Relaxed structures from a DFT study of SiF2I2 adsorbed on Si-terminated CoSi2(111)

They can include metastable forms and reference structures, such as a clean host or a free molecule. Learned potentials proposed many of the starting structures, and made any amorphous part.

A slab (Co36F2I2Si73), relaxed in rev-vdW-DF2 with the first 54 atoms held:
113
Lattice="11.3475 0 0 -5.6737 9.8272 0 0 0 30" pbc="T T F"
Si 0 2.184 6
Si 3.783 2.184 6
Si 7.565 2.184 6
Si -1.891 5.46 6
Si 1.891 5.46 6
Si 5.674 5.46 6
Si -3.782 8.735 6
Si 0 8.735 6
Si 3.783 8.735 6
Co 1.891 1.092 6.772
Co 5.674 1.092 6.772
Co 9.456 1.092 6.772
Co 0 4.368 6.772
Co 3.783 4.368 6.772
Co 7.565 4.368 6.772
Co -1.891 7.643 6.772
Co 1.891 7.643 6.772
Co 5.674 7.643 6.772
Si 0 0 7.544
Si 3.783 0 7.544
Si 7.565 0 7.544
Si -1.891 3.276 7.544
Si 1.891 3.276 7.544
Si 5.674 3.276 7.544
Si -3.783 6.552 7.544
Si 0 6.552 7.544
Si 3.783 6.552 7.544
Si 1.891 1.092 9.088
Si 5.674 1.092 9.088
Si 9.456 1.092 9.088
Si 0 4.368 9.088
Si 3.783 4.368 9.088
Si 7.565 4.368 9.088
Si -1.891 7.643 9.088
Si 1.891 7.643 9.088
Si 5.674 7.643 9.088
Co 0 0 9.861
Co 3.783 0 9.861
Co 7.565 0 9.861
Co -1.891 3.276 9.861
Co 1.891 3.276 9.861
Co 5.674 3.276 9.861
Co -3.783 6.552 9.861
Co 0 6.552 9.861
Co 3.783 6.552 9.861
Si 0 2.184 10.633
Si 3.783 2.184 10.633
Si 7.565 2.184 10.633
Si -1.891 5.46 10.633
Si 1.891 5.46 10.633
Si 5.674 5.46 10.633
Si -3.782 8.735 10.633
Si 0 8.735 10.633
Si 3.783 8.735 10.633
Si -1.855 3.257 12.193
Si 1.927 3.256 12.193
Si 5.71 3.256 12.194
Si -3.746 6.53 12.193
Si 0.037 6.529 12.193
Si 3.819 6.53 12.194
Si -5.637 9.807 12.193
Si -1.855 9.805 12.193
Si 1.927 9.806 12.193
Co 0.033 2.167 12.936
Co 3.815 2.165 12.937
Co 7.599 2.166 12.937
Co -1.858 5.442 12.939
Co 1.925 5.441 12.939
Co 5.707 5.441 12.938
Co -3.75 8.715 12.937
Co 0.033 8.713 12.936
Co 3.816 8.716 12.937
Si 1.919 1.076 13.708
Si 5.701 1.075 13.706
Si 9.484 1.076 13.709
Si 0.028 4.353 13.716
Si 3.811 4.352 13.715
Si 7.593 4.353 13.714
Si -1.864 7.628 13.716
Si 1.919 7.628 13.714
Si 5.701 7.627 13.715
Si 0.029 2.171 15.254
Si 3.811 2.168 15.257
Si 7.595 2.169 15.258
Si -1.862 5.445 15.258
Si 1.921 5.444 15.258
Si 5.703 5.443 15.257
Si -3.756 8.718 15.256
Si 0.03 8.716 15.254
Si 3.814 8.718 15.255
Co 1.916 1.077 16.006
Co 5.702 1.076 16.003
Co 9.486 1.076 16.008
Co 0.028 4.356 16.02
Co 3.811 4.352 16.018
Co 7.593 4.354 16.016
Co -1.865 7.63 16.021
Co 1.92 7.628 16.018
Co 5.701 7.626 16.019
Si -1.869 3.263 16.695
Si 1.913 3.263 16.697
Si 5.696 3.261 16.698
Si -3.761 6.539 16.701
Si 0.023 6.544 16.704
Si 3.805 6.539 16.702
Si -5.651 9.815 16.695
Si -1.868 9.817 16.685
Si 1.913 9.816 16.687
F 0.222 9.032 19.848
I 3.611 1.577 20.095
I 7.65 1.995 20.101
Si 5.756 0.581 20.64
F 5.79 0.221 22.189

A slab (Co36F2I2Si73), relaxed in rev-vdW-DF2 with the first 54 atoms held:
113
Lattice="11.3475 0 0 -5.6737 9.8272 0 0 0 30" pbc="T T F"
Si 0 2.184 6
Si 3.783 2.184 6
Si 7.565 2.184 6
Si -1.891 5.46 6
Si 1.891 5.46 6
Si 5.674 5.46 6
Si -3.782 8.735 6
Si 0 8.735 6
Si 3.783 8.735 6
Co 1.891 1.092 6.772
Co 5.674 1.092 6.772
Co 9.456 1.092 6.772
Co 0 4.368 6.772
Co 3.783 4.368 6.772
Co 7.565 4.368 6.772
Co -1.891 7.643 6.772
Co 1.891 7.643 6.772
Co 5.674 7.643 6.772
Si 0 0 7.544
Si 3.783 0 7.544
Si 7.565 0 7.544
Si -1.891 3.276 7.544
Si 1.891 3.276 7.544
Si 5.674 3.276 7.544
Si -3.783 6.552 7.544
Si 0 6.552 7.544
Si 3.783 6.552 7.544
Si 1.891 1.092 9.088
Si 5.674 1.092 9.088
Si 9.456 1.092 9.088
Si 0 4.368 9.088
Si 3.783 4.368 9.088
Si 7.565 4.368 9.088
Si -1.891 7.643 9.088
Si 1.891 7.643 9.088
Si 5.674 7.643 9.088
Co 0 0 9.861
Co 3.783 0 9.861
Co 7.565 0 9.861
Co -1.891 3.276 9.861
Co 1.891 3.276 9.861
Co 5.674 3.276 9.861
Co -3.783 6.552 9.861
Co 0 6.552 9.861
Co 3.783 6.552 9.861
Si 0 2.184 10.633
Si 3.783 2.184 10.633
Si 7.565 2.184 10.633
Si -1.891 5.46 10.633
Si 1.891 5.46 10.633
Si 5.674 5.46 10.633
Si -3.782 8.735 10.633
Si 0 8.735 10.633
Si 3.783 8.735 10.633
Si -1.855 3.255 12.193
Si 1.929 3.256 12.193
Si 5.708 3.254 12.193
Si -3.747 6.53 12.193
Si 0.036 6.53 12.194
Si 3.817 6.529 12.193
Si -5.637 9.807 12.193
Si -1.855 9.806 12.193
Si 1.927 9.806 12.194
Co 0.035 2.166 12.936
Co 3.815 2.164 12.939
Co 7.597 2.165 12.937
Co -1.858 5.442 12.937
Co 1.923 5.44 12.94
Co 5.705 5.439 12.936
Co -3.748 8.716 12.937
Co 0.032 8.716 12.938
Co 3.815 8.715 12.937
Si 1.918 1.075 13.715
Si 5.701 1.075 13.714
Si 9.485 1.076 13.707
Si 0.027 4.351 13.715
Si 3.809 4.351 13.716
Si 7.593 4.352 13.709
Si -1.863 7.627 13.714
Si 1.918 7.627 13.714
Si 5.702 7.627 13.708
Si 0.031 2.168 15.254
Si 3.81 2.166 15.258
Si 7.592 2.167 15.258
Si -1.862 5.444 15.256
Si 1.919 5.442 15.258
Si 5.7 5.44 15.254
Si -3.752 8.717 15.255
Si 0.029 8.718 15.256
Si 3.811 8.716 15.258
Co 1.918 1.075 16.019
Co 5.7 1.075 16.016
Co 9.484 1.076 16.004
Co 3.807 4.349 16.02
Co 0.026 4.352 16.019
Co 7.591 4.353 16.008
Co -1.863 7.628 16.019
Co 1.918 7.627 16.017
Co 5.702 7.624 16.006
Si -1.87 3.261 16.687
Si 1.909 3.26 16.704
Si 5.695 3.263 16.695
Si -3.761 6.538 16.695
Si 0.021 6.539 16.701
Si 3.805 6.538 16.695
Si -5.654 9.814 16.686
Si -1.87 9.814 16.701
Si 1.915 9.815 16.698
F -0.289 2.029 19.838
I 7.786 2.41 20.099
I 4.23 8.772 20.097
Si 9.88 1.31 20.635
F 10.194 1.5 22.183

A slab (Co36F2I2Si73), relaxed in rev-vdW-DF2 with the first 54 atoms held:
113
Lattice="11.3475 0 0 -5.6737 9.8272 0 0 0 30" pbc="T T F"
Si 0 2.184 6
Si 3.783 2.184 6
Si 7.565 2.184 6
Si -1.891 5.46 6
Si 1.891 5.46 6
Si 5.674 5.46 6
Si -3.782 8.735 6
Si 0 8.735 6
Si 3.783 8.735 6
Co 1.891 1.092 6.772
Co 5.674 1.092 6.772
Co 9.456 1.092 6.772
Co 0 4.368 6.772
Co 3.783 4.368 6.772
Co 7.565 4.368 6.772
Co -1.891 7.643 6.772
Co 1.891 7.643 6.772
Co 5.674 7.643 6.772
Si 0 0 7.544
Si 3.783 0 7.544
Si 7.565 0 7.544
Si -1.891 3.276 7.544
Si 1.891 3.276 7.544
Si 5.674 3.276 7.544
Si -3.783 6.552 7.544
Si 0 6.552 7.544
Si 3.783 6.552 7.544
Si 1.891 1.092 9.088
Si 5.674 1.092 9.088
Si 9.456 1.092 9.088
Si 0 4.368 9.088
Si 3.783 4.368 9.088
Si 7.565 4.368 9.088
Si -1.891 7.643 9.088
Si 1.891 7.643 9.088
Si 5.674 7.643 9.088
Co 0 0 9.861
Co 3.783 0 9.861
Co 7.565 0 9.861
Co -1.891 3.276 9.861
Co 1.891 3.276 9.861
Co 5.674 3.276 9.861
Co -3.783 6.552 9.861
Co 0 6.552 9.861
Co 3.783 6.552 9.861
Si 0 2.184 10.633
Si 3.783 2.184 10.633
Si 7.565 2.184 10.633
Si -1.891 5.46 10.633
Si 1.891 5.46 10.633
Si 5.674 5.46 10.633
Si -3.782 8.735 10.633
Si 0 8.735 10.633
Si 3.783 8.735 10.633
Si -1.855 3.255 12.192
Si 1.927 3.256 12.193
Si 5.712 3.256 12.193
Si -3.747 6.528 12.193
Si 0.036 6.529 12.193
Si 3.819 6.531 12.194
Si -5.639 9.806 12.193
Si -1.855 9.806 12.194
Si 1.929 9.807 12.193
Co 0.031 2.166 12.936
Co 3.817 2.167 12.937
Co 7.6 2.166 12.938
Co -1.858 5.438 12.938
Co 1.924 5.441 12.939
Co 5.706 5.441 12.939
Co -3.751 8.714 12.937
Co 0.035 8.715 12.936
Co 3.815 8.716 12.939
Si 1.918 1.076 13.704
Si 5.702 1.076 13.707
Si 9.484 1.075 13.715
Si 0.028 4.352 13.715
Si 3.81 4.353 13.716
Si 7.592 4.352 13.717
Si -1.863 7.627 13.707
Si 1.92 7.627 13.716
Si 5.7 7.627 13.716
Si 0.026 2.169 15.253
Si 3.813 2.169 15.257
Si 7.597 2.167 15.256
Si -1.861 5.44 15.256
Si 1.921 5.443 15.258
Si 5.702 5.443 15.256
Si -3.754 8.716 15.257
Si 0.033 8.716 15.254
Si 3.812 8.718 15.258
Co 1.917 1.077 15.998
Co 5.704 1.075 16.004
Co 9.484 1.076 16.02
Co 0.028 4.352 16.02
Co 3.811 4.352 16.021
Co 7.593 4.351 16.021
Co -1.862 7.625 16.004
Co 1.92 7.627 16.02
Co 5.702 7.627 16.021
Si -1.868 3.262 16.703
Si 1.913 3.259 16.694
Si 5.697 3.26 16.695
Si -3.757 6.539 16.695
Si 0.021 6.541 16.701
Si 3.805 6.538 16.703
Si -5.649 9.817 16.694
Si -1.87 9.815 16.677
Si 1.911 9.814 16.701
F -0.587 9.066 20.017
I 3.848 2.302 20.083
I -3.86 8.616 20.081
Si -1.828 9.784 20.711
F -1.61 9.657 22.282

A slab (Co36F2I2Si73), relaxed in rev-vdW-DF2 with the first 54 atoms held:
113
Lattice="11.3475 0 0 -5.6737 9.8272 0 0 0 30" pbc="T T F"
Si 0 2.184 6
Si 3.783 2.184 6
Si 7.565 2.184 6
Si -1.891 5.46 6
Si 1.891 5.46 6
Si 5.674 5.46 6
Si -3.782 8.735 6
Si 0 8.735 6
Si 3.783 8.735 6
Co 1.891 1.092 6.772
Co 5.674 1.092 6.772
Co 9.456 1.092 6.772
Co 0 4.368 6.772
Co 3.783 4.368 6.772
Co 7.565 4.368 6.772
Co -1.891 7.643 6.772
Co 1.891 7.643 6.772
Co 5.674 7.643 6.772
Si 0 0 7.544
Si 3.783 0 7.544
Si 7.565 0 7.544
Si -1.891 3.276 7.544
Si 1.891 3.276 7.544
Si 5.674 3.276 7.544
Si -3.783 6.552 7.544
Si 0 6.552 7.544
Si 3.783 6.552 7.544
Si 1.891 1.092 9.088
Si 5.674 1.092 9.088
Si 9.456 1.092 9.088
Si 0 4.368 9.088
Si 3.783 4.368 9.088
Si 7.565 4.368 9.088
Si -1.891 7.643 9.088
Si 1.891 7.643 9.088
Si 5.674 7.643 9.088
Co 0 0 9.861
Co 3.783 0 9.861
Co 7.565 0 9.861
Co -1.891 3.276 9.861
Co 1.891 3.276 9.861
Co 5.674 3.276 9.861
Co -3.783 6.552 9.861
Co 0 6.552 9.861
Co 3.783 6.552 9.861
Si 0 2.184 10.633
Si 3.783 2.184 10.633
Si 7.565 2.184 10.633
Si -1.891 5.46 10.633
Si 1.891 5.46 10.633
Si 5.674 5.46 10.633
Si -3.782 8.735 10.633
Si 0 8.735 10.633
Si 3.783 8.735 10.633
Si -1.856 3.255 12.193
Si 1.928 3.254 12.193
Si 5.709 3.254 12.193
Si -3.746 6.531 12.193
Si 0.036 6.531 12.193
Si 3.818 6.53 12.194
Si -5.637 9.807 12.193
Si -1.854 9.807 12.193
Si 1.926 9.805 12.193
Co 0.033 2.166 12.938
Co 3.815 2.164 12.94
Co 7.596 2.163 12.936
Co -1.857 5.441 12.937
Co 1.924 5.439 12.938
Co 5.707 5.439 12.937
Co -3.747 8.718 12.936
Co 0.032 8.716 12.939
Co 3.814 8.716 12.937
Si 1.918 1.076 13.715
Si 5.7 1.075 13.716
Si 9.484 1.076 13.71
Si 0.028 4.352 13.715
Si 3.809 4.352 13.715
Si 7.593 4.351 13.708
Si -1.865 7.627 13.715
Si 1.918 7.627 13.713
Si 5.702 7.628 13.707
Si 0.029 2.169 15.256
Si 3.81 2.167 15.258
Si 7.591 2.164 15.254
Si -1.861 5.442 15.256
Si 1.92 5.443 15.257
Si 5.702 5.441 15.257
Si -3.752 8.72 15.254
Si 0.027 8.718 15.258
Si 3.809 8.718 15.258
Co 1.917 1.077 16.019
Co 5.697 1.074 16.021
Co 9.482 1.077 16.009
Co 7.593 4.349 16.006
Co 0.028 4.352 16.019
Co 3.809 4.353 16.018
Co -1.865 7.627 16.02
Co 1.917 7.627 16.015
Co 5.701 7.628 16.004
Si -1.87 3.263 16.695
Si 1.912 3.263 16.701
Si 5.695 3.263 16.696
Si -3.763 6.539 16.686
Si 0.021 6.538 16.701
Si 3.806 6.54 16.698
Si -5.653 9.812 16.688
Si -1.873 9.813 16.704
Si 1.913 9.814 16.696
F -4.098 8.666 19.848
I 6.254 5.526 20.097
I 3.96 8.872 20.097
Si 6.109 7.886 20.641
F 6.407 8.09 22.191

A slab (Co36F2I2Si73), relaxed in rev-vdW-DF2 with the first 54 atoms held:
113
Lattice="11.3475 0 0 -5.6737 9.8272 0 0 0 30" pbc="T T F"
Si 0 2.184 6
Si 3.783 2.184 6
Si 7.565 2.184 6
Si -1.891 5.46 6
Si 1.891 5.46 6
Si 5.674 5.46 6
Si -3.782 8.735 6
Si 0 8.735 6
Si 3.783 8.735 6
Co 1.891 1.092 6.772
Co 5.674 1.092 6.772
Co 9.456 1.092 6.772
Co 0 4.368 6.772
Co 3.783 4.368 6.772
Co 7.565 4.368 6.772
Co -1.891 7.643 6.772
Co 1.891 7.643 6.772
Co 5.674 7.643 6.772
Si 0 0 7.544
Si 3.783 0 7.544
Si 7.565 0 7.544
Si -1.891 3.276 7.544
Si 1.891 3.276 7.544
Si 5.674 3.276 7.544
Si -3.783 6.552 7.544
Si 0 6.552 7.544
Si 3.783 6.552 7.544
Si 1.891 1.092 9.088
Si 5.674 1.092 9.088
Si 9.456 1.092 9.088
Si 0 4.368 9.088
Si 3.783 4.368 9.088
Si 7.565 4.368 9.088
Si -1.891 7.643 9.088
Si 1.891 7.643 9.088
Si 5.674 7.643 9.088
Co 0 0 9.861
Co 3.783 0 9.861
Co 7.565 0 9.861
Co -1.891 3.276 9.861
Co 1.891 3.276 9.861
Co 5.674 3.276 9.861
Co -3.783 6.552 9.861
Co 0 6.552 9.861
Co 3.783 6.552 9.861
Si 0 2.184 10.633
Si 3.783 2.184 10.633
Si 7.565 2.184 10.633
Si -1.891 5.46 10.633
Si 1.891 5.46 10.633
Si 5.674 5.46 10.633
Si -3.782 8.735 10.633
Si 0 8.735 10.633
Si 3.783 8.735 10.633
Si -1.857 3.255 12.193
Si 1.927 3.255 12.193
Si 5.711 3.254 12.193
Si -3.745 6.529 12.193
Si 0.035 6.53 12.193
Si 3.819 6.53 12.193
Si -5.638 9.806 12.193
Si -1.855 9.806 12.193
Si 1.927 9.806 12.193
Co 0.03 2.166 12.936
Co 3.816 2.165 12.937
Co 7.598 2.164 12.94
Co -1.858 5.44 12.939
Co 1.923 5.441 12.937
Co 5.709 5.439 12.937
Co -3.75 8.715 12.937
Co 0.033 8.716 12.938
Co 3.814 8.716 12.937
Si 1.918 1.076 13.707
Si 5.701 1.075 13.715
Si 9.484 1.075 13.714
Si 0.028 4.351 13.715
Si 3.81 4.352 13.709
Si 7.594 4.351 13.716
Si -1.863 7.627 13.714
Si 1.918 7.628 13.714
Si 5.701 7.627 13.709
Si 0.026 2.168 15.254
Si 3.813 2.167 15.257
Si 7.595 2.166 15.258
Si -1.861 5.441 15.258
Si 1.92 5.445 15.255
Si 5.706 5.441 15.254
Si -3.753 8.716 15.258
Si 0.029 8.718 15.256
Si 3.81 8.717 15.255
Co 1.918 1.076 16.004
Co 5.701 1.075 16.017
Co 9.483 1.075 16.018
Co 7.595 4.349 16.021
Co 0.029 4.351 16.019
Co 3.812 4.354 16.007
Co -1.863 7.627 16.016
Co 1.917 7.628 16.018
Co 5.7 7.625 16.008
Si -1.866 3.26 16.705
Si 1.914 3.26 16.686
Si 5.696 3.262 16.695
Si -3.76 6.538 16.695
Si 0.022 6.539 16.701
Si 3.804 6.538 16.695
Si -5.65 9.814 16.686
Si -1.871 9.815 16.698
Si 1.913 9.813 16.701
F 0.272 1.909 19.832
I 3.504 2.538 20.097
I -4.017 8.748 20.1
Si 1.498 1.281 20.633
F 1.168 1.451 22.18
